Relaxed surfaces of IrSbS (P213)

Miller indices refer to the conventional cell with roughly a = 6.0 Å. A slab's termination, or an adsorbate's site, needn't be the most stable one. Unless it was free, the lattice is the bulk crystal's, which may come from another functional.

A (100) slab (8 Ir, 8 S and 8 Sb atoms), relaxed in r2SCAN:
24
Lattice="6.073 0 0 0 6.073 0 0 0 24.9121" pbc="T T F"
Sb 0.847 5.23 7.1
S 2.354 2.233 7.319
Ir 3.116 0.103 7.947
Ir 0.216 2.972 8.189
S 5.415 0.695 8.525
Sb 3.841 3.78 8.602
Sb 2.295 0.775 10.224
S 0.719 3.795 10.22
Ir 6.013 6.012 10.854
Ir 2.986 3.146 10.999
S 3.758 5.384 11.635
Sb 5.341 2.316 11.674
Sb 0.732 5.353 13.238
S 2.315 2.347 13.277
Ir 3.088 0.109 13.913
Ir 0.06 2.975 14.058
S 5.354 0.759 14.692
Sb 3.778 3.811 14.688
Sb 2.232 0.743 16.31
S 0.658 3.731 16.387
Ir 5.857 6.008 16.723
Ir 2.957 3.139 16.965
S 3.719 5.269 17.593
Sb 5.226 2.193 17.812

A (201) slab (16 Ir, 16 S and 16 Sb atoms), relaxed in r2SCAN:
48
Lattice="6.073 0 0 0 13.5797 0 0 0 24.5526" pbc="T T F"
Sb 3.244 1.986 7.074
Sb 2.225 11.897 7.056
Ir 5.931 10.847 7.574
S 3.766 10.03 7.817
Ir 3.459 4.356 7.911
S 2.115 6.276 7.907
S 5.598 4.259 8.488
S 0.764 1.063 8.594
Ir 2.975 0.135 8.908
Ir 0.055 6.529 9.019
Sb 0.755 9.105 9.167
Sb 5.366 12.701 9.171
Sb 3.707 7.071 9.807
Sb 2.368 3.689 10.071
Ir 3.092 9.596 10.132
Ir 0.011 2.676 10.214
S 3.833 1.762 10.612
S 2.372 11.925 10.57
S 5.362 9.805 11.102
S 0.637 6.38 11.272
Ir 0.126 12.137 11.577
Ir 2.943 5.486 11.766
Sb 0.788 1.016 12.031
Sb 5.313 4.422 12.003
Sb 3.824 12.563 12.522
Sb 2.276 9.158 12.55
Ir 5.98 8.094 12.787
Ir 3.162 1.443 12.976
S 3.673 7.2 13.281
S 2.326 3.774 13.45
S 0.797 11.818 13.941
S 5.408 1.654 13.982
Ir 3.047 10.903 14.338
Ir 0.055 3.984 14.42
Sb 5.404 9.89 14.482
Sb 0.671 6.508 14.746
Sb 2.329 0.878 15.381
Sb 3.792 4.475 15.385
Ir 3.091 7.051 15.534
Ir 6.012 13.444 15.644
S 3.8 12.517 15.959
S 2.562 9.321 16.065
S 5.152 7.304 16.646
Ir 0.422 9.223 16.641
S 0.73 3.55 16.736
Ir 2.894 2.732 16.979
Sb 5.262 1.683 17.496
Sb 0.207 11.593 17.478

A (110) slab (12 Ir, 12 S and 12 Sb atoms), relaxed in r2SCAN:
36
Lattice="6.073 0 0 0 8.5885 0 0 0 27.0569" pbc="T T F"
S 2.229 7.814 7.212
S 3.814 3.435 8.136
Ir 5.915 4.312 8.185
Sb 2.142 5.423 8.289
Ir 0.239 8.261 8.381
Sb 0.786 2.091 9.057
Sb 3.826 8.537 9.142
Ir 3.092 2.266 10.219
Sb 5.295 5.426 10.344
S 0.712 7.441 10.428
Ir 2.95 6.469 10.5
S 5.395 2.14 11.232
S 2.322 4.268 11.458
Ir 6.009 0.007 12.359
Sb 2.308 1.068 12.414
Ir 0.085 4.171 12.435
S 3.748 7.611 12.492
Sb 3.788 4.293 13.49
Sb 0.752 6.442 13.567
Sb 5.345 1.079 14.643
S 0.711 3.124 14.565
Ir 3.121 6.565 14.622
Ir 2.972 2.14 14.698
S 5.358 6.468 15.598
S 2.358 0.007 15.825
S 3.748 3.295 16.628
Ir 5.986 4.267 16.557
Sb 2.259 5.309 16.713
Ir 0.056 8.469 16.838
Sb 0.789 2.199 17.915
Sb 3.823 0.056 17.999
Ir 3.275 2.475 18.676
Sb 5.178 5.313 18.767
Ir 2.879 6.424 18.872
S 0.777 7.301 18.921
S 5.265 2.922 19.844

A (211) slab (20 Ir, 20 S and 20 Sb atoms), relaxed in r2SCAN with the first 24 atoms held:
60
Lattice="8.5885 0 0 0 10.5188 0 0 0 26.2288" pbc="T T F"
S 6.441 0.528 10.997
Sb 6.441 3.037 10.997
Ir 6.441 6.888 10.997
Sb 4.294 8.338 10.967
S 0 5.668 11.081
Ir 2.045 7.054 11.055
S 1.147 2.162 11.574
Sb 3.246 4.831 11.631
Ir 0 0.042 12.119
Ir 4.396 0.042 12.295
S 5.295 5.668 12.814
Sb 7.49 8.338 12.871
Sb 0 4.831 13.447
Ir 2.147 3.382 13.476
Ir 6.34 3.548 13.535
S 2.147 7.54 13.476
Sb 2.147 10.05 13.476
S 4.294 2.162 13.56
Sb 7.54 1.325 14.11
S 5.441 9.174 14.053
Ir 4.294 7.054 14.598
Ir 0.102 7.054 14.774
S 1.001 2.162 15.293
Sb 3.196 4.831 15.35
Ir 0.033 7.052 7.303
S 4.102 10.033 7.487
Sb 7.555 4.785 7.8
S 5.487 2.288 8.027
Sb 0.092 1.245 8.278
Ir 4.529 8.016 8.373
S 2.207 4.091 8.535
Sb 2.208 6.688 8.532
Ir 6.067 0.098 8.706
Ir 2.191 10.191 8.784
S 5.468 5.686 9.076
Sb 7.367 8.338 9.075
Ir 4.28 3.562 9.599
Ir 0.136 3.539 9.775
Sb 3.205 1.335 10.389
S 0.902 9.194 10.385
S 6.436 4.036 15.915
Sb 6.435 6.506 15.916
Ir 1.947 0.039 16.043
Sb 4.245 1.302 16.002
Ir 6.43 10.371 15.995
S 8.547 9.119 16.105
S 1.138 5.712 16.445
Sb 3.291 8.391 16.605
Ir 0.067 3.689 17.05
Ir 4.406 3.524 17.277
Sb 7.528 1.494 17.701
S 5.343 9.053 17.804
Ir 2.2 6.679 18.158
S 1.371 0.567 18.33
Ir 6.284 6.896 18.384
S 4.26 5.685 18.499
Sb 0.021 8.015 18.496
Sb 2.136 3.075 18.574
S 5.774 2.716 19.092
Sb 7.528 4.726 19.219
